Relaxed structures from a DFT study of these cases:
- the reaction Al* + F* + CH3OH(g) → Al(OCH3)* + HF(g) at a top Al atom (originally bonded to 3 F and 3 O) on fluorinated α-Al2O3(0001), with 10.2 F per nm²
- the reaction Al(OCH3)* + 2 F* → Al vacancy + AlF2(OCH3)(g) at a top Al atom (originally bonded to 3 F and 3 O) on fluorinated α-Al2O3(0001), with 10.2 F per nm²
- the reaction Al* + 3 F* → Al vacancy + AlF3(g) at a top Al atom (originally bonded to 3 F and 3 O) on fluorinated α-Al2O3(0001), with 10.2 F per nm²
- the reaction Al* + 3 F* + CH3OH(g) → Al vacancy + AlF2(OCH3)(g) + HF(g) at a top Al atom (originally bonded to 3 F and 3 O) on fluorinated α-Al2O3(0001), with 10.2 F per nm²
- gaseous AlF2(OCH3)
- the reaction Al* + F* + Si(CH3)3(OCH3)(g) → Al(OCH3)* + SiF(CH3)3(g) at a top Al atom (originally bonded to 3 F and 3 O) on fluorinated α-Al2O3(0001), with 10.2 F per nm²
- the reaction Al* + 3 F* + Si(CH3)3(OCH3)(g) → Al vacancy + AlF2(OCH3)(g) + SiF(CH3)3(g) at a top Al atom (originally bonded to 3 F and 3 O) on fluorinated α-Al2O3(0001), with 10.2 F per nm²
- a top Al atom (originally bonded to 3 F and 3 O) carrying 1 OCH3 (the surface has 1 F fewer) on fluorinated α-Al2O3(0001), with 10.2 F per nm²

They can include metastable forms and reference structures, such as a clean host or a free molecule. Learned potentials proposed many of the starting structures, and made any amorphous part.

A slab (Al56CF27H3O71), relaxed in r2SCAN+rVV10 with the first 42 atoms held:
158
Lattice="12.5758 0 0 -6.2879 10.891 0 0 0 30" pbc="T T F"
F 8.126 1.446 6.001
F 3.639 3.002 6.001
F -0.848 4.56 6
F 7.23 6.113 6.001
F 2.74 7.672 6
F -1.755 9.225 6
F 6.331 10.783 6
Al 0.031 0.167 7.603
Al 8.114 1.724 7.604
Al 3.624 3.28 7.603
Al -0.867 4.836 7.604
Al 7.217 6.391 7.604
Al 2.726 7.947 7.604
Al -1.766 9.503 7.603
F 8.436 0.029 8.319
F 3.944 1.584 8.319
F -0.547 3.14 8.318
F 7.538 4.697 8.318
F 3.046 6.253 8.318
F -1.445 7.808 8.318
F 6.639 9.364 8.318
O 11.106 0.622 8.385
O 1.325 1.072 8.357
O 6.614 2.178 8.385
O 9.409 2.628 8.357
O 2.123 3.734 8.385
O 4.918 4.184 8.357
O -2.368 5.29 8.385
O 0.427 5.74 8.357
O 5.716 6.846 8.385
O -4.065 7.295 8.357
O 1.225 8.402 8.385
O 4.02 8.852 8.357
O -3.267 9.957 8.384
O -0.472 10.407 8.357
Al 5.508 1.033 9.221
Al 1.017 2.589 9.221
Al 9.102 4.145 9.221
Al 4.61 5.701 9.221
Al 0.118 7.257 9.221
Al -4.372 8.813 9.221
Al 3.712 10.369 9.221
Al 2.663 0.47 9.542
Al 10.747 2.026 9.542
Al 6.255 3.581 9.543
Al 1.764 5.137 9.543
Al -2.727 6.693 9.543
Al 5.357 8.249 9.543
Al 0.866 9.805 9.543
O 4.288 0.11 10.467
O 6.813 0.525 10.486
O 9.611 0.9 10.467
O -0.203 1.666 10.468
O 2.321 2.082 10.487
O 5.118 2.456 10.466
O 7.882 3.222 10.467
O 10.406 3.638 10.488
O 0.627 4.012 10.467
O 3.39 4.778 10.467
O 5.915 5.194 10.488
O 8.711 5.567 10.468
O -1.101 6.333 10.468
O 1.424 6.749 10.488
O 4.221 7.124 10.467
O 6.984 7.889 10.469
O -3.068 8.305 10.488
O -0.272 8.679 10.466
O 2.493 9.445 10.468
O 5.017 9.861 10.488
O -4.762 10.235 10.467
Al 0.016 0.01 11.296
Al 8.099 1.566 11.294
Al 3.608 3.121 11.295
Al -0.884 4.677 11.295
Al 7.2 6.233 11.296
Al 2.71 7.79 11.295
Al -1.782 9.346 11.296
Al 5.375 1.031 11.821
Al 0.885 2.586 11.821
Al 8.967 4.142 11.821
Al 4.478 5.698 11.82
Al -0.014 7.254 11.82
Al -4.505 8.81 11.821
Al 3.58 10.366 11.82
O 8.358 0.139 12.648
O 11.154 0.513 12.631
O 3.861 1.696 12.646
O 6.664 2.071 12.623
O 9.187 2.486 12.649
O 2.169 3.627 12.629
O 4.694 4.044 12.646
O -2.323 5.183 12.629
O 0.203 5.597 12.649
O 5.762 6.739 12.63
O 1.272 8.294 12.628
O -3.22 9.85 12.63
O -0.695 10.264 12.645
O 1.102 0.93 12.65
O -0.628 3.251 12.652
O 7.455 4.805 12.654
O 2.967 6.364 12.651
O 8.288 7.152 12.651
O -1.525 7.92 12.652
O 3.798 8.709 12.651
O 6.561 9.475 12.654
Al 2.732 0.572 13.583
Al 10.812 2.126 13.58
Al 6.314 3.676 13.584
Al 1.83 5.237 13.578
Al -2.661 6.796 13.578
Al 5.423 8.35 13.58
Al 0.931 9.907 13.577
Al 12.461 0.007 13.891
Al 7.963 1.56 13.887
Al 3.479 3.117 13.891
Al -1.017 4.675 13.889
Al 7.068 6.228 13.89
Al 2.577 7.784 13.889
Al -1.913 9.347 13.892
O 6.86 0.419 14.725
O 2.365 1.98 14.733
O 10.451 3.534 14.735
O 5.96 5.089 14.736
O 1.469 6.644 14.734
O -3.022 8.202 14.733
O 5.062 9.757 14.739
F 9.534 1.015 14.801
O -0.424 1.522 14.764
F 5.046 2.573 14.779
O 7.66 3.075 14.761
F 0.548 4.129 14.804
O 3.168 4.634 14.761
F 8.633 5.678 14.81
O -1.324 6.19 14.763
F 4.142 7.235 14.809
O 6.763 7.745 14.761
F -0.347 8.79 14.804
O 2.271 9.299 14.76
F -4.841 10.348 14.811
O -2.217 10.864 14.758
Al 5.366 0.862 15.549
Al 0.867 2.434 15.514
Al 8.949 3.983 15.513
Al 4.46 5.539 15.515
Al -0.031 7.098 15.515
Al -4.521 8.652 15.517
Al 3.558 10.212 15.511
F 0.845 2.716 17.117
F 8.913 4.224 17.124
F 4.454 5.795 17.124
F -0.048 7.367 17.121
F -4.536 8.886 17.128
F 3.504 10.491 17.116
O 5.321 1.108 17.183
H 7.189 0.942 18.091
C 6.199 1.378 18.259
H 6.309 2.456 18.397
H 5.784 0.95 19.171

A slab (Al56CF27H3O71), relaxed in r2SCAN+rVV10 with the first 42 atoms held:
158
Lattice="12.5758 0 0 -6.2879 10.891 0 0 0 30" pbc="T T F"
F 8.126 1.446 6.001
F 3.639 3.002 6.001
F -0.848 4.56 6
F 7.23 6.113 6.001
F 2.74 7.672 6
F -1.755 9.225 6
F 6.331 10.783 6
Al 0.031 0.167 7.603
Al 8.114 1.724 7.604
Al 3.624 3.28 7.603
Al -0.867 4.836 7.604
Al 7.217 6.391 7.604
Al 2.726 7.947 7.604
Al -1.766 9.503 7.603
F 8.436 0.029 8.319
F 3.944 1.584 8.319
F -0.547 3.14 8.318
F 7.538 4.697 8.318
F 3.046 6.253 8.318
F -1.445 7.808 8.318
F 6.639 9.364 8.318
O 11.106 0.622 8.385
O 1.325 1.072 8.357
O 6.614 2.178 8.385
O 9.409 2.628 8.357
O 2.123 3.734 8.385
O 4.918 4.184 8.357
O -2.368 5.29 8.385
O 0.427 5.74 8.357
O 5.716 6.846 8.385
O -4.065 7.295 8.357
O 1.225 8.402 8.385
O 4.02 8.852 8.357
O -3.267 9.957 8.384
O -0.472 10.407 8.357
Al 5.508 1.033 9.221
Al 1.017 2.589 9.221
Al 9.102 4.145 9.221
Al 4.61 5.701 9.221
Al 0.118 7.257 9.221
Al -4.372 8.813 9.221
Al 3.712 10.369 9.221
Al 2.663 0.47 9.542
Al 10.746 2.025 9.543
Al 6.256 3.581 9.543
Al 1.764 5.137 9.543
Al -2.727 6.693 9.542
Al 5.357 8.249 9.543
Al 0.866 9.805 9.543
O 4.289 0.11 10.466
O 6.814 0.526 10.487
O 9.61 0.9 10.468
O -0.203 1.666 10.468
O 2.321 2.082 10.487
O 5.119 2.456 10.466
O 7.883 3.222 10.467
O 10.407 3.637 10.488
O 0.627 4.012 10.467
O 3.39 4.778 10.467
O 5.915 5.194 10.488
O 8.712 5.567 10.467
O -1.101 6.333 10.468
O 1.423 6.749 10.489
O 4.22 7.124 10.467
O 6.984 7.889 10.468
O -3.068 8.304 10.487
O -0.271 8.678 10.466
O 2.492 9.445 10.468
O 5.017 9.861 10.488
O -4.763 10.235 10.466
Al 0.015 0.01 11.295
Al 8.098 1.566 11.297
Al 3.608 3.122 11.295
Al -0.884 4.677 11.295
Al 7.201 6.232 11.296
Al 2.709 7.79 11.296
Al -1.782 9.345 11.294
Al 5.377 1.03 11.821
Al 0.885 2.586 11.821
Al 8.967 4.141 11.822
Al 4.478 5.699 11.82
Al -0.014 7.254 11.82
Al -4.506 8.809 11.819
Al 3.578 10.366 11.821
O 11.153 0.515 12.63
O 1.102 0.93 12.65
O 3.863 1.697 12.644
O 6.664 2.072 12.624
O 2.17 3.627 12.63
O 4.694 4.044 12.647
O -2.322 5.182 12.629
O 5.763 6.74 12.63
O 8.288 7.153 12.65
O 1.271 8.294 12.63
O -3.22 9.848 12.625
O -0.695 10.263 12.645
O 8.356 0.139 12.653
O 9.187 2.485 12.65
O -0.626 3.251 12.653
O 7.455 4.807 12.653
O 0.204 5.597 12.651
O 2.967 6.364 12.652
O -1.525 7.918 12.651
O 3.797 8.71 12.651
O 6.559 9.474 12.652
Al 2.733 0.571 13.576
Al 10.81 2.126 13.58
Al 6.316 3.678 13.586
Al 1.831 5.237 13.579
Al -2.662 6.794 13.578
Al 5.423 8.35 13.579
Al 0.929 9.909 13.583
Al 12.459 0.007 13.889
Al 7.961 1.562 13.893
Al 3.482 3.117 13.889
Al -1.016 4.673 13.89
Al 7.069 6.229 13.89
Al 2.576 7.786 13.89
Al -1.914 9.344 13.887
O 6.852 0.424 14.73
O 2.37 1.977 14.731
O 10.453 3.533 14.735
O 5.96 5.092 14.736
O 1.469 6.644 14.735
O -3.022 8.2 14.731
O 5.061 9.757 14.733
F 9.533 1.014 14.807
O -0.424 1.522 14.763
F 5.05 2.573 14.782
O 7.663 3.08 14.761
F 0.548 4.123 14.812
O 3.168 4.632 14.762
F 8.635 5.681 14.805
O -1.322 6.189 14.761
F 4.142 7.236 14.807
O 6.764 7.746 14.764
F -0.349 8.792 14.803
O 2.27 9.301 14.764
F -4.842 10.349 14.805
O -2.222 10.858 14.751
Al 0.871 2.428 15.512
Al 8.952 3.986 15.517
Al 4.459 5.542 15.516
Al -0.032 7.099 15.514
Al -4.52 8.657 15.512
Al 3.561 10.209 15.516
Al 5.357 0.86 15.552
F 0.886 2.675 17.123
F 8.941 4.256 17.123
F 4.438 5.797 17.124
F -0.053 7.362 17.121
F -4.516 8.939 17.117
F 3.556 10.472 17.123
O 5.38 1.117 17.182
H 3.731 1.8 18.245
C 4.558 1.089 18.332
H 4.145 0.09 18.491
H 5.159 1.361 19.201

A slab (Al56CF27H3O71), relaxed in r2SCAN+rVV10 with the first 42 atoms held:
158
Lattice="12.5758 0 0 -6.2879 10.891 0 0 0 30" pbc="T T F"
F 8.126 1.446 6.001
F 3.639 3.002 6.001
F -0.848 4.56 6
F 7.23 6.113 6.001
F 2.74 7.672 6
F -1.755 9.225 6
F 6.331 10.783 6
Al 0.031 0.167 7.603
Al 8.114 1.724 7.604
Al 3.624 3.28 7.603
Al -0.867 4.836 7.604
Al 7.217 6.391 7.604
Al 2.726 7.947 7.604
Al -1.766 9.503 7.603
F 8.436 0.029 8.319
F 3.944 1.584 8.319
F -0.547 3.14 8.318
F 7.538 4.697 8.318
F 3.046 6.253 8.318
F -1.445 7.808 8.318
F 6.639 9.364 8.318
O 11.106 0.622 8.385
O 1.325 1.072 8.357
O 6.614 2.178 8.385
O 9.409 2.628 8.357
O 2.123 3.734 8.385
O 4.918 4.184 8.357
O -2.368 5.29 8.385
O 0.427 5.74 8.357
O 5.716 6.846 8.385
O -4.065 7.295 8.357
O 1.225 8.402 8.385
O 4.02 8.852 8.357
O -3.267 9.957 8.384
O -0.472 10.407 8.357
Al 5.508 1.033 9.221
Al 1.017 2.589 9.221
Al 9.102 4.145 9.221
Al 4.61 5.701 9.221
Al 0.118 7.257 9.221
Al -4.372 8.813 9.221
Al 3.712 10.369 9.221
Al 2.663 0.47 9.542
Al 10.747 2.026 9.542
Al 6.256 3.581 9.543
Al 1.764 5.137 9.543
Al -2.727 6.693 9.543
Al 5.357 8.249 9.543
Al 0.866 9.805 9.542
O 4.288 0.11 10.466
O 6.814 0.526 10.486
O 9.61 0.9 10.467
O -0.203 1.666 10.468
O 2.321 2.082 10.487
O 5.119 2.456 10.466
O 7.882 3.222 10.467
O 10.406 3.638 10.488
O 0.627 4.012 10.467
O 3.39 4.778 10.467
O 5.915 5.194 10.488
O 8.712 5.567 10.468
O -1.101 6.333 10.468
O 1.423 6.749 10.488
O 4.22 7.123 10.467
O 6.984 7.889 10.468
O -3.068 8.305 10.487
O -0.271 8.678 10.466
O 2.493 9.445 10.468
O 5.017 9.861 10.488
O -4.763 10.235 10.467
Al 0.015 0.011 11.296
Al 8.099 1.566 11.296
Al 3.608 3.121 11.296
Al -0.884 4.677 11.295
Al 7.201 6.233 11.296
Al 2.709 7.79 11.295
Al -1.782 9.346 11.294
Al 5.376 1.031 11.821
Al 0.885 2.586 11.821
Al 8.967 4.141 11.822
Al 4.477 5.698 11.821
Al -0.014 7.254 11.82
Al -4.505 8.81 11.821
Al 3.579 10.366 11.82
O 11.153 0.514 12.63
O 1.102 0.929 12.65
O 3.862 1.698 12.645
O 6.664 2.071 12.625
O 9.187 2.485 12.649
O 2.17 3.627 12.629
O 4.695 4.043 12.648
O -2.322 5.183 12.63
O 5.762 6.739 12.629
O 1.271 8.295 12.628
O -3.22 9.85 12.627
O -0.695 10.263 12.643
O 8.358 0.139 12.65
O -0.627 3.25 12.652
O 7.456 4.807 12.653
O 0.203 5.597 12.65
O 2.965 6.363 12.651
O 8.288 7.153 12.65
O -1.524 7.919 12.651
O 3.797 8.709 12.65
O 6.56 9.475 12.653
Al 2.734 0.572 13.58
Al 10.81 2.125 13.58
Al 6.317 3.678 13.585
Al 1.83 5.236 13.579
Al -2.661 6.797 13.578
Al 5.423 8.349 13.58
Al 0.929 9.908 13.578
Al 12.46 0.007 13.89
Al 7.962 1.56 13.891
Al 3.479 3.116 13.891
Al -1.016 4.674 13.889
Al 7.067 6.228 13.89
Al 2.577 7.785 13.888
Al -1.913 9.348 13.889
O 6.857 0.418 14.729
O 2.365 1.978 14.731
O 10.452 3.534 14.734
O 5.96 5.089 14.737
O 1.468 6.644 14.733
O -3.02 8.202 14.734
O 5.062 9.757 14.737
F 9.533 1.011 14.806
O -0.425 1.521 14.763
F 5.045 2.571 14.787
O 7.662 3.078 14.76
F 0.549 4.124 14.806
O 3.169 4.633 14.763
F 8.633 5.683 14.808
O -1.322 6.189 14.762
F 4.143 7.234 14.803
O 6.763 7.745 14.763
F -0.348 8.792 14.801
O 2.269 9.299 14.761
F -4.841 10.347 14.809
O -2.215 10.864 14.753
Al 0.868 2.429 15.515
Al 8.95 3.987 15.512
Al 4.46 5.539 15.518
Al -0.031 7.1 15.511
Al -4.52 8.654 15.514
Al 3.559 10.207 15.513
Al 5.362 0.872 15.552
F 0.846 2.693 17.122
F 8.937 4.248 17.12
F 4.44 5.829 17.121
F -0.05 7.384 17.116
F -4.534 8.917 17.122
F 3.519 10.46 17.123
O 5.315 1.222 17.161
H 6.793 0.624 18.484
C 5.726 0.861 18.462
H -1.125 10.885 18.813
H 5.539 1.695 19.139

A slab (Al56CF27H3O71), relaxed in r2SCAN+rVV10 with the first 42 atoms held:
158
Lattice="12.5758 0 0 -6.2879 10.891 0 0 0 30" pbc="T T F"
F 8.126 1.446 6.001
F 3.639 3.002 6.001
F -0.848 4.56 6
F 7.23 6.113 6.001
F 2.74 7.672 6
F -1.755 9.225 6
F 6.331 10.783 6
Al 0.031 0.167 7.603
Al 8.114 1.724 7.604
Al 3.624 3.28 7.603
Al -0.867 4.836 7.604
Al 7.217 6.391 7.604
Al 2.726 7.947 7.604
Al -1.766 9.503 7.603
F 8.436 0.029 8.319
F 3.944 1.584 8.319
F -0.547 3.14 8.318
F 7.538 4.697 8.318
F 3.046 6.253 8.318
F -1.445 7.808 8.318
F 6.639 9.364 8.318
O 11.106 0.622 8.385
O 1.325 1.072 8.357
O 6.614 2.178 8.385
O 9.409 2.628 8.357
O 2.123 3.734 8.385
O 4.918 4.184 8.357
O -2.368 5.29 8.385
O 0.427 5.74 8.357
O 5.716 6.846 8.385
O -4.065 7.295 8.357
O 1.225 8.402 8.385
O 4.02 8.852 8.357
O -3.267 9.957 8.384
O -0.472 10.407 8.357
Al 5.508 1.033 9.221
Al 1.017 2.589 9.221
Al 9.102 4.145 9.221
Al 4.61 5.701 9.221
Al 0.118 7.257 9.221
Al -4.372 8.813 9.221
Al 3.712 10.369 9.221
Al 2.663 0.472 9.544
Al 10.749 2.026 9.541
Al 6.25 3.578 9.549
Al 1.767 5.136 9.546
Al -2.727 6.693 9.541
Al 5.357 8.25 9.54
Al 0.866 9.806 9.541
O 4.287 0.115 10.468
O 6.812 0.529 10.489
O 9.611 0.903 10.463
O -0.2 1.668 10.466
O 2.326 2.081 10.5
O 5.115 2.457 10.48
O 7.88 3.221 10.47
O 10.406 3.636 10.486
O 0.631 4.011 10.47
O 3.394 4.773 10.479
O 5.913 5.191 10.49
O 8.71 5.566 10.466
O -1.101 6.331 10.466
O 1.424 6.749 10.484
O 4.221 7.122 10.46
O 6.983 7.889 10.464
O -3.067 8.303 10.482
O -0.273 8.678 10.462
O 2.492 9.447 10.46
O 5.017 9.863 10.484
O -4.765 10.235 10.462
Al 0.015 0.013 11.291
Al 8.102 1.566 11.294
Al 3.606 3.122 11.336
Al -0.884 4.673 11.293
Al 7.198 6.232 11.291
Al 2.713 7.79 11.284
Al -1.785 9.348 11.287
Al 5.379 1.033 11.829
Al 0.894 2.588 11.826
Al 8.96 4.144 11.822
Al 4.48 5.692 11.823
Al -0.016 7.25 11.815
Al -4.51 8.809 11.814
Al 3.581 10.369 11.813
O 8.359 0.145 12.635
O 11.152 0.52 12.623
O 1.101 0.929 12.65
O 6.653 2.08 12.646
O 2.184 3.615 12.649
O -2.322 5.178 12.627
O 0.206 5.593 12.644
O 2.967 6.366 12.642
O 5.763 6.746 12.617
O 8.287 7.151 12.64
O -1.528 7.911 12.644
O 1.268 8.297 12.614
O 3.792 8.714 12.632
O 6.556 9.478 12.643
O -3.226 9.845 12.611
O -0.698 10.258 12.638
O 3.889 1.699 12.697
O 9.184 2.49 12.652
O -0.625 3.249 12.653
O 4.702 4.041 12.683
O 7.453 4.806 12.66
Al 2.722 0.568 13.581
Al 10.807 2.127 13.576
Al 6.312 3.684 13.621
Al 1.838 5.233 13.569
Al -2.663 6.785 13.574
Al 5.416 8.357 13.567
Al 0.934 9.907 13.557
Al 12.454 0.008 13.886
Al 7.961 1.568 13.887
Al -1.009 4.676 13.885
Al 7.074 6.245 13.874
Al 2.566 7.792 13.87
Al -1.926 9.321 13.872
Al 3.515 3.099 13.977
O 6.869 0.409 14.699
O 2.334 1.969 14.744
O 10.46 3.537 14.738
O 5.96 5.132 14.735
O 1.467 6.65 14.719
O 6.759 7.756 14.749
O -3.033 8.187 14.723
O 2.268 9.301 14.746
O 5.053 9.761 14.723
O -2.257 10.822 14.736
F 9.527 1.017 14.798
O -0.442 1.518 14.766
O 7.67 3.086 14.774
F 0.544 4.127 14.808
O 3.165 4.666 14.766
F 8.638 5.686 14.801
O -1.322 6.189 14.757
F 4.144 7.274 14.761
F -0.359 8.787 14.802
F -4.854 10.345 14.804
O 4.993 2.563 15.135
Al 5.358 0.76 15.504
Al 0.842 2.433 15.513
Al 8.965 3.999 15.509
Al 4.451 5.613 15.491
Al -0.03 7.1 15.51
Al -4.524 8.656 15.509
Al 3.553 10.21 15.506
C 4.967 3.141 16.514
H 5.79 3.841 16.62
H 3.99 3.584 16.7
F 5.451 0.402 17.108
F 0.878 2.728 17.117
F 8.879 4.258 17.117
F 4.416 6.02 17.075
F -0.034 7.313 17.123
F -4.546 8.908 17.117
F 3.542 10.484 17.111
H 5.1 2.347 17.246

A slab (Al56CF27H3O71), relaxed in r2SCAN+rVV10 with the first 42 atoms held:
158
Lattice="12.5758 0 0 -6.2879 10.891 0 0 0 30" pbc="T T F"
F 8.126 1.446 6.001
F 3.639 3.002 6.001
F -0.848 4.56 6
F 7.23 6.113 6.001
F 2.74 7.672 6
F -1.755 9.225 6
F 6.331 10.783 6
Al 0.031 0.167 7.603
Al 8.114 1.724 7.604
Al 3.624 3.28 7.603
Al -0.867 4.836 7.604
Al 7.217 6.391 7.604
Al 2.726 7.947 7.604
Al -1.766 9.503 7.603
F 8.436 0.029 8.319
F 3.944 1.584 8.319
F -0.547 3.14 8.318
F 7.538 4.697 8.318
F 3.046 6.253 8.318
F -1.445 7.808 8.318
F 6.639 9.364 8.318
O 11.106 0.622 8.385
O 1.325 1.072 8.357
O 6.614 2.178 8.385
O 9.409 2.628 8.357
O 2.123 3.734 8.385
O 4.918 4.184 8.357
O -2.368 5.29 8.385
O 0.427 5.74 8.357
O 5.716 6.846 8.385
O -4.065 7.295 8.357
O 1.225 8.402 8.385
O 4.02 8.852 8.357
O -3.267 9.957 8.384
O -0.472 10.407 8.357
Al 5.508 1.033 9.221
Al 1.017 2.589 9.221
Al 9.102 4.145 9.221
Al 4.61 5.701 9.221
Al 0.118 7.257 9.221
Al -4.372 8.813 9.221
Al 3.712 10.369 9.221
Al 2.671 0.474 9.545
Al 10.747 2.028 9.533
Al 1.767 5.135 9.545
Al -2.729 6.695 9.54
Al 5.364 8.248 9.533
Al 0.865 9.808 9.543
Al 6.25 3.581 9.551
O 4.3 0.114 10.478
O 6.814 0.52 10.493
O 9.608 0.903 10.464
O -0.203 1.674 10.46
O 2.325 2.09 10.491
O 5.12 2.453 10.491
O 7.874 3.225 10.461
O 10.412 3.64 10.482
O 0.625 4.015 10.479
O 3.384 4.778 10.469
O 5.915 5.198 10.478
O 8.714 5.568 10.471
O -1.1 6.334 10.475
O 1.42 6.75 10.497
O 4.224 7.124 10.461
O 6.992 7.89 10.451
O -3.056 8.305 10.479
O -0.265 8.684 10.481
O 2.494 9.438 10.467
O 5.016 9.857 10.469
O -4.75 10.243 10.461
Al 0.021 0.007 11.279
Al 8.082 1.569 11.292
Al 3.606 3.124 11.329
Al -0.895 4.681 11.297
Al 7.193 6.241 11.301
Al 2.722 7.78 11.292
Al -1.785 9.35 11.296
Al 0.898 2.596 11.81
Al 8.933 4.178 11.816
Al 4.493 5.689 11.813
Al -0.007 7.247 11.826
Al -4.475 8.81 11.813
Al 3.592 10.349 11.788
Al 5.361 1.049 11.877
O 8.389 0.142 12.642
O 11.189 0.478 12.575
O 1.085 0.975 12.647
O 9.183 2.53 12.602
O 4.689 4.054 12.631
O 2.981 6.372 12.646
O 5.773 6.738 12.61
O 8.308 7.158 12.624
O 1.288 8.297 12.644
O 6.568 9.466 12.579
O -3.168 9.847 12.604
O 3.836 1.668 12.71
O 6.69 2.048 12.676
O -0.637 3.232 12.684
O 2.168 3.615 12.66
O 7.43 4.803 12.652
O -2.312 5.153 12.652
O 0.211 5.58 12.663
O -1.498 7.908 12.668
O 3.802 8.708 12.65
O -0.666 10.284 12.716
Al 10.748 2.042 13.393
Al 5.472 8.337 13.535
Al 0.971 9.905 13.531
Al 1.863 5.242 13.561
Al -2.675 6.795 13.619
Al 2.639 0.524 13.666
Al 6.288 3.668 13.673
Al 8.053 1.63 13.914
Al 3.545 3.103 13.939
Al -1.024 4.662 13.902
Al 7.105 6.239 13.895
Al 2.613 7.789 13.9
Al -1.884 9.333 13.881
Al 6.289 10.832 13.884
F 7.018 0.398 14.715
O 9.641 1.137 14.731
F 5.085 2.747 14.749
F 8.701 5.694 14.684
O 1.481 6.658 14.727
O 6.794 7.774 14.717
O -2.985 8.228 14.742
O 5.096 9.731 14.676
O -4.783 10.434 14.742
F -2.228 10.827 14.738
O -0.483 1.508 14.76
O 2.399 2.019 14.843
O 7.699 3.122 14.803
O 3.165 4.655 14.762
O 5.984 5.148 14.758
O -1.3 6.177 14.778
F 4.144 7.241 14.828
F -0.319 8.832 14.843
O 2.298 9.321 14.802
O 10.508 3.512 14.907
F 0.559 4.111 14.862
Al 3.617 10.341 15.292
Al -4.528 8.812 15.44
Al 0.865 2.428 15.457
Al 4.471 5.546 15.513
Al -0.022 7.121 15.489
Al 8.892 4.001 15.742
Al 10.795 1.957 16.057
F 10.514 0.251 16.778
O -0.191 2.52 16.912
F 9.487 2.658 16.959
F 8.622 4.999 17.029
F 4.358 5.748 17.134
F 0.008 7.24 17.124
F -4.54 8.884 17.087
H -0.239 4.444 17.741
C -0.123 3.407 18.063
H 0.836 3.27 18.557
H -0.928 3.146 18.746

A slab (Al56CF27H3O71), relaxed in r2SCAN+rVV10 with the first 42 atoms held:
158
Lattice="12.5758 0 0 -6.2879 10.891 0 0 0 30" pbc="T T F"
F 8.126 1.446 6.001
F 3.639 3.002 6.001
F -0.848 4.56 6
F 7.23 6.113 6.001
F 2.74 7.672 6
F -1.755 9.225 6
F 6.331 10.783 6
Al 0.031 0.167 7.603
Al 8.114 1.724 7.604
Al 3.624 3.28 7.603
Al -0.867 4.836 7.604
Al 7.217 6.391 7.604
Al 2.726 7.947 7.604
Al -1.766 9.503 7.603
F 8.436 0.029 8.319
F 3.944 1.584 8.319
F -0.547 3.14 8.318
F 7.538 4.697 8.318
F 3.046 6.253 8.318
F -1.445 7.808 8.318
F 6.639 9.364 8.318
O 11.106 0.622 8.385
O 1.325 1.072 8.357
O 6.614 2.178 8.385
O 9.409 2.628 8.357
O 2.123 3.734 8.385
O 4.918 4.184 8.357
O -2.368 5.29 8.385
O 0.427 5.74 8.357
O 5.716 6.846 8.385
O -4.065 7.295 8.357
O 1.225 8.402 8.385
O 4.02 8.852 8.357
O -3.267 9.957 8.384
O -0.472 10.407 8.357
Al 5.508 1.033 9.221
Al 1.017 2.589 9.221
Al 9.102 4.145 9.221
Al 4.61 5.701 9.221
Al 0.118 7.257 9.221
Al -4.372 8.813 9.221
Al 3.712 10.369 9.221
Al 2.668 0.476 9.542
Al 10.751 2.03 9.537
Al 6.246 3.581 9.547
Al 1.768 5.134 9.547
Al -2.728 6.692 9.54
Al 5.358 8.246 9.541
Al 0.869 9.807 9.537
O 4.297 0.105 10.47
O 6.816 0.517 10.483
O 9.612 0.904 10.466
O -0.206 1.672 10.458
O 2.323 2.083 10.489
O 5.118 2.451 10.476
O 7.875 3.233 10.458
O 10.409 3.65 10.486
O 0.629 4.013 10.474
O 3.385 4.781 10.465
O 5.918 5.194 10.479
O 8.712 5.573 10.48
O -1.109 6.336 10.469
O 1.421 6.755 10.487
O 4.222 7.124 10.468
O 6.992 7.884 10.471
O -3.065 8.301 10.49
O -0.266 8.684 10.472
O 2.497 9.44 10.465
O 5.02 9.861 10.482
O -4.753 10.235 10.464
Al 0.027 0.017 11.277
Al 8.082 1.575 11.278
Al 3.603 3.124 11.334
Al -0.88 4.681 11.3
Al 7.184 6.226 11.305
Al 2.715 7.777 11.302
Al -1.78 9.349 11.285
Al 5.371 1.044 11.848
Al 0.901 2.603 11.834
Al 8.949 4.175 11.812
Al 4.459 5.691 11.827
Al 0.004 7.248 11.811
Al -4.49 8.797 11.817
Al 3.589 10.353 11.796
O 8.381 0.137 12.638
O 11.181 0.498 12.609
O 1.073 0.951 12.64
O 6.689 2.04 12.636
O 9.184 2.526 12.597
O 4.694 4.057 12.62
O 0.195 5.608 12.626
O 5.768 6.733 12.618
O -1.498 7.925 12.648
O 1.285 8.301 12.631
O 3.8 8.707 12.644
O 6.571 9.463 12.622
O -3.194 9.844 12.615
O 3.855 1.668 12.659
O -0.632 3.228 12.661
O 2.187 3.61 12.652
O 7.455 4.805 12.688
O -2.331 5.155 12.694
O 2.955 6.362 12.667
O 8.313 7.135 12.669
O -0.677 10.283 12.7
Al 10.757 2.08 13.442
Al 0.963 9.888 13.534
Al 2.675 0.548 13.557
Al 6.245 3.651 13.634
Al -2.624 6.812 13.575
Al 5.438 8.329 13.556
Al 1.812 5.204 13.658
Al 8.042 1.585 13.874
Al -0.928 4.668 13.912
Al 7.073 6.233 13.899
Al 2.602 7.789 13.902
Al -1.876 9.335 13.877
Al 6.207 10.841 13.876
Al 3.503 3.094 13.964
F 6.99 0.392 14.696
F 5.075 2.725 14.716
O 7.636 3.078 14.74
F 0.589 4.282 14.739
O 6.79 7.771 14.726
O -3.006 8.228 14.725
O 5.06 9.718 14.697
F -2.251 10.807 14.725
O 9.628 1.175 14.754
O 2.445 1.931 14.773
O 10.544 3.477 14.801
O 3.188 4.654 14.778
O 5.982 5.13 14.764
O -1.328 6.195 14.774
O 1.478 6.699 14.752
F 4.156 7.244 14.812
F -0.33 8.835 14.815
O 2.294 9.337 14.783
O -4.837 10.511 14.858
O -0.417 1.425 14.956
F 8.629 5.612 15.019
Al 8.94 3.923 15.423
Al -4.536 8.793 15.446
Al 3.588 10.37 15.351
Al 4.471 5.547 15.523
Al -0.03 7.111 15.516
Al 1.217 1.279 15.786
Al 10.783 1.983 16.162
O 10.343 0.304 16.882
F 9.314 3.054 16.869
F 4.47 5.844 17.133
F -0.065 7.377 17.128
F -4.578 8.778 17.09
F -0.7 2.673 17.215
F 1.39 1 17.385
H 5.428 9.833 17.689
C 4.731 10.601 18.028
H 11.575 0.491 18.542
H 3.979 10.171 18.685
